Relaxed structures from a DFT study of Ge on N's site at the intrinsic stacking fault on (111) in GaN (F-43m)

They can include metastable forms and reference structures, such as a clean host or a free molecule. Learned potentials proposed many of the starting structures, and made any amorphous part.

A guest at one site (Ga96GeN95, charge -1), relaxed in r2SCAN:
192
Lattice="9.543 -5.5097 0 0 11.0193 0 0 0 20.7713" pbc="T T T"
Ga 4.771 -2.753 0.003
Ga 7.953 -2.759 0.004
Ga 3.176 0.003 0.004
Ga 1.59 2.751 0.005
Ga 4.772 2.757 0.003
Ga 7.957 2.76 0.004
Ga 0 5.51 0.003
Ga 6.367 5.513 0.004
Ga 1.586 8.269 0.004
N 6.362 0.001 1.942
N 3.181 5.511 1.942
N 4.794 -2.766 1.953
N 7.905 -2.651 1.955
Ge 0 0.001 1.95
N 3.294 -0.009 1.955
N 4.749 2.743 1.953
N 7.887 2.663 1.955
N 1.639 2.859 1.955
N 0 5.537 1.953
N 6.249 5.501 1.955
N 1.655 8.173 1.955
Ga 6.388 -3.687 2.596
Ga 4.83 -0.943 2.604
Ga 7.946 -0.853 2.604
Ga 3.155 1.823 2.596
Ga 6.31 1.8 2.604
Ga 4.712 4.566 2.604
Ga 1.597 4.657 2.604
Ga 3.233 7.31 2.604
Ga 0 7.377 2.596
Ga 1.801 -1.038 2.691
Ga 0 2.081 2.691
Ga 7.741 4.471 2.691
N 6.373 -3.678 4.554
N 4.792 -0.933 4.565
N 7.956 -0.891 4.565
N 3.17 1.831 4.554
N 6.338 1.828 4.565
N 1.587 4.619 4.565
N 4.751 4.576 4.565
N 3.205 7.338 4.565
N 0 7.361 4.554
N 1.656 -0.955 4.657
N 0 1.914 4.657
N 7.887 4.555 4.657
Ga 7.962 -4.595 5.198
Ga 6.384 -1.842 5.2
Ga 1.581 0.914 5.198
Ga 4.755 0.904 5.2
Ga 7.947 0.942 5.2
Ga 3.159 3.668 5.2
Ga 4.788 6.414 5.2
Ga 1.596 6.452 5.2
Ga 0 9.195 5.197
Ga 3.229 -1.863 5.255
Ga 6.314 3.647 5.255
Ga 0 3.729 5.255
N 7.952 -4.59 7.164
N 3.205 -1.849 7.197
N 6.371 -1.838 7.156
N 1.591 0.92 7.164
N 4.765 0.913 7.156
N 7.95 0.929 7.156
N 0 3.702 7.197
N 3.172 3.672 7.156
N 6.338 3.661 7.197
N 1.593 6.439 7.156
N 4.778 6.423 7.156
N 0 9.183 7.164
Ga 4.791 -2.765 7.813
Ga 7.958 -2.754 7.803
Ga 0 0.001 7.798
Ga 3.178 -0.003 7.803
Ga 6.362 0.001 7.793
Ga 4.752 2.745 7.813
Ga 1.585 2.755 7.803
Ga 7.951 2.761 7.803
Ga 0 5.534 7.813
Ga 3.181 5.511 7.793
Ga 6.366 5.507 7.803
Ga 1.592 8.271 7.803
N 0 0.001 9.749
N 6.362 0.001 9.744
N 3.181 5.511 9.744
N 4.779 -2.758 9.758
N 7.952 -2.753 9.752
N 3.181 0.001 9.752
N 1.59 2.757 9.752
N 4.764 2.752 9.758
N 7.952 2.756 9.752
N 0 5.52 9.758
N 6.361 5.511 9.752
N 1.591 8.266 9.752
Ga 7.953 -4.59 10.388
Ga 3.183 -1.836 10.385
Ga 6.365 -1.833 10.392
Ga 1.59 0.92 10.388
Ga 4.772 0.916 10.393
Ga 7.949 0.921 10.393
Ga 0 3.677 10.385
Ga 3.178 3.677 10.393
Ga 6.36 3.673 10.385
Ga 1.594 6.431 10.392
Ga 4.771 6.426 10.393
Ga 0 9.184 10.388
N 7.951 -4.589 12.333
N 3.179 -1.834 12.329
N 6.36 -1.833 12.337
N 1.591 0.92 12.333
N 4.774 0.92 12.337
N 7.951 0.917 12.337
N 0 3.672 12.329
N 3.182 3.677 12.337
N 6.364 3.676 12.329
N 1.592 6.427 12.337
N 4.768 6.429 12.337
N 0 9.183 12.333
Ga 4.766 -2.75 12.973
Ga 7.952 -2.752 12.972
Ga 0 0.002 12.971
Ga 3.182 0.001 12.972
Ga 6.362 0.002 12.986
Ga 1.591 2.757 12.972
Ga 4.776 2.759 12.973
Ga 7.952 2.755 12.972
Ga 0 5.505 12.973
Ga 3.181 5.511 12.986
Ga 6.361 5.511 12.973
Ga 1.591 8.265 12.972
N 7.948 -2.753 14.915
N 4.759 -2.746 14.915
N 0 0.001 14.913
N 3.183 0.005 14.914
N 6.362 0.001 14.931
N 1.594 2.757 14.915
N 4.784 2.764 14.915
N 7.954 2.753 14.914
N 0 5.497 14.915
N 3.181 5.511 14.931
N 6.359 5.514 14.915
N 1.589 8.262 14.915
Ga 6.348 -3.664 15.551
Ga 1.593 -0.918 15.555
Ga 4.768 -0.914 15.578
Ga 7.952 -0.921 15.578
Ga 0 1.841 15.555
Ga 3.194 1.846 15.551
Ga 6.366 1.84 15.578
Ga 1.591 4.588 15.578
Ga 4.775 4.596 15.578
Ga 7.95 4.591 15.555
Ga 0 7.332 15.551
Ga 3.176 7.349 15.578
N 6.333 -3.655 17.481
N 1.593 -0.918 17.492
N 4.765 -0.912 17.521
N 7.951 -0.925 17.521
N 0 1.841 17.492
N 6.369 1.841 17.521
N 3.21 1.855 17.482
N 1.592 4.585 17.521
N 4.777 4.598 17.521
N 7.95 4.591 17.492
N 0 7.314 17.481
N 3.173 7.35 17.521
Ga 7.923 -4.573 18.104
Ga 1.62 0.937 18.104
Ga 0 9.15 18.104
Ga 3.174 -1.831 18.176
Ga 6.354 -1.834 18.173
Ga 4.776 0.926 18.173
Ga 7.955 0.913 18.173
Ga 0 3.667 18.176
Ga 3.188 3.675 18.173
Ga 6.368 3.678 18.176
Ga 1.587 6.423 18.173
Ga 4.767 6.435 18.173
N 7.895 -4.557 20.016
N 1.648 0.953 20.016
N 0 9.118 20.016
N 3.178 -1.833 20.122
N 6.356 -1.833 20.115
N 4.776 0.924 20.115
N 7.953 0.914 20.115
N 0 3.671 20.122
N 3.187 3.677 20.115
N 6.365 3.676 20.122
N 1.589 6.423 20.115
N 4.767 6.433 20.115
Ga 0 0.001 20.507
Ga 6.362 0.001 20.768
Ga 3.181 5.511 20.768

A guest at one site (Ga96GeN95, charge -1), relaxed in r2SCAN:
192
Lattice="9.543 -5.5097 0 0 11.0193 0 0 0 20.7713" pbc="T T T"
Ga 7.979 -2.769 -0.001
Ga 6.421 -0.026 0.007
Ga 9.537 0.065 0.007
Ga 4.746 2.741 -0.001
Ga 7.9 2.718 0.007
Ga 6.303 5.484 0.007
Ga 3.188 5.575 0.007
Ga 4.824 8.228 0.007
Ga 1.591 8.296 -0.001
Ga 3.392 -0.121 0.095
Ga 1.591 2.999 0.095
Ga 9.332 5.389 0.095
N 4.796 -2.764 1.968
N 7.964 -2.761 1.957
N 6.383 -0.016 1.968
N 4.76 2.749 1.957
N 7.928 2.746 1.968
N 0.004 5.537 1.968
N 3.177 5.537 1.968
N 6.341 5.494 1.968
N 1.591 8.279 1.957
N 3.247 -0.037 2.06
N 1.591 2.832 2.061
N 9.478 5.473 2.061
Ga 1.591 -0.907 2.601
Ga 7.975 -0.924 2.602
Ga 0.01 1.832 2.601
Ga 3.172 1.832 2.601
Ga 6.345 1.822 2.602
Ga 9.538 1.86 2.602
Ga 4.749 4.585 2.602
Ga 6.379 7.331 2.602
Ga 3.186 7.37 2.602
Ga 4.82 -0.945 2.658
Ga 1.591 4.647 2.658
Ga 7.905 4.565 2.658
N 1.591 -0.918 4.568
N 4.796 -0.931 4.601
N 7.963 -0.921 4.558
N 0 1.838 4.568
N 3.182 1.838 4.568
N 6.355 1.831 4.558
N 9.541 1.848 4.558
N 1.591 4.62 4.601
N 4.762 4.589 4.558
N 7.929 4.579 4.601
N 6.37 7.34 4.558
N 3.183 7.357 4.558
Ga 7.957 -4.595 5.206
Ga 3.183 -1.83 5.206
Ga 6.382 -1.847 5.214
Ga 1.591 0.919 5.201
Ga 4.768 0.915 5.206
Ga 7.953 0.919 5.191
Ga 0.006 3.673 5.206
Ga 3.175 3.673 5.206
Ga 6.342 3.663 5.214
Ga 9.542 3.68 5.206
Ga 4.772 6.429 5.191
Ga 1.591 6.452 5.214
N 7.953 0.919 7.143
N 4.772 6.429 7.143
N 7.953 -4.591 7.157
N 3.182 -1.836 7.157
N 6.37 -1.84 7.161
N 1.591 0.919 7.155
N 4.772 0.919 7.157
N 0.001 3.674 7.157
N 3.181 3.674 7.157
N 6.355 3.67 7.161
N 1.591 6.438 7.161
N 0 9.184 7.156
Ga 4.773 -2.756 7.792
Ga 7.957 -2.756 7.801
Ga 0 0.001 7.795
Ga 3.181 0.001 7.795
Ga 6.365 0.001 7.792
Ga 1.591 2.756 7.795
Ga 4.767 2.753 7.801
Ga 7.951 2.754 7.792
Ga -0.001 5.513 7.792
Ga 3.182 5.513 7.792
Ga 6.36 5.51 7.792
Ga 1.591 8.271 7.801
N 7.952 -2.753 9.744
N -0.001 0 9.74
N 3.182 0 9.74
N 6.364 0.003 9.737
N 9.541 0.002 9.737
N 1.591 2.757 9.74
N 4.773 2.756 9.744
N 7.953 2.753 9.737
N 3.184 5.512 9.737
N 6.36 5.512 9.737
N 1.591 8.264 9.744
N 4.771 8.263 9.737
Ga 7.95 -4.591 10.381
Ga 3.183 -1.837 10.381
Ga 6.358 -1.833 10.38
Ga 1.591 0.919 10.379
Ga 4.774 0.919 10.381
Ga 7.953 0.919 10.388
Ga -0.001 3.676 10.381
Ga 3.182 3.676 10.381
Ga 6.366 3.677 10.38
Ga 9.541 3.672 10.381
Ga 1.591 6.424 10.38
Ga 4.772 6.429 10.388
N 7.949 -4.587 12.321
N 6.349 -1.828 12.32
N 9.539 -1.834 12.321
N 1.59 0.919 12.319
N 4.775 0.922 12.321
N 7.952 0.919 12.333
N 3.185 3.675 12.321
N 6.374 3.681 12.32
N 1.59 6.414 12.32
N 4.771 6.429 12.333
N 0.001 9.18 12.321
N 3.18 9.18 12.321
Ga 4.768 -2.753 12.98
Ga 7.939 -2.746 12.954
Ga 3.184 -0.001 12.958
Ga 6.359 0.004 12.98
Ga 1.59 2.759 12.958
Ga 4.785 2.764 12.954
Ga 7.956 2.757 12.98
Ga -0.001 5.507 12.98
Ga 3.182 5.507 12.98
Ga 6.365 5.513 12.98
Ga 9.54 5.509 12.958
Ga 1.59 8.25 12.954
N 4.764 -2.752 14.923
N 7.923 -2.737 14.884
N 3.184 -0.001 14.895
N 6.356 0.006 14.923
N 9.541 -0.007 14.923
N 1.59 2.759 14.895
N 4.8 2.773 14.884
N 7.96 2.758 14.923
N 3.183 5.503 14.923
N 6.368 5.516 14.923
N 9.54 5.509 14.895
N 1.59 8.232 14.884
Ga 9.513 -3.655 15.507
Ga 3.211 1.855 15.507
Ga 1.59 10.068 15.507
Ga 6.358 -3.666 15.576
Ga 4.765 -0.914 15.579
Ga 7.945 -0.917 15.576
Ga 6.366 1.843 15.576
Ga 1.59 4.585 15.579
Ga 4.779 4.593 15.576
Ga 7.959 4.596 15.579
Ga 0.003 7.341 15.576
Ga 3.178 7.341 15.576
N 9.485 -3.639 17.419
N 3.239 1.871 17.419
N 1.59 10.035 17.419
N 6.357 -3.668 17.518
N 4.769 -0.916 17.524
N 7.947 -0.915 17.518
N 6.367 1.841 17.518
N 1.591 4.589 17.524
N 4.777 4.594 17.518
N 7.955 4.594 17.524
N 0.001 7.341 17.518
N 3.18 7.341 17.518
Ga 1.59 0.919 17.911
Ga 7.958 -4.588 18.178
Ga 3.177 -1.832 18.179
Ga 6.361 -1.835 18.177
Ga 4.767 0.921 18.179
Ga 7.953 0.919 18.17
Ga 0.001 3.669 18.179
Ga 3.18 3.669 18.179
Ga 6.363 3.674 18.177
Ga 1.591 6.428 18.177
Ga 4.771 6.429 18.17
Ga 0.004 9.187 18.178
N 6.384 -1.848 20.126
N 9.495 -1.733 20.129
Ge 1.59 0.919 20.125
N 4.885 0.909 20.128
N 7.953 0.919 20.116
N 9.478 3.581 20.128
N 6.34 3.661 20.126
N 3.229 3.777 20.128
N 4.771 6.429 20.116
N 7.839 6.419 20.128
N 1.591 6.455 20.126
N 3.246 9.091 20.128
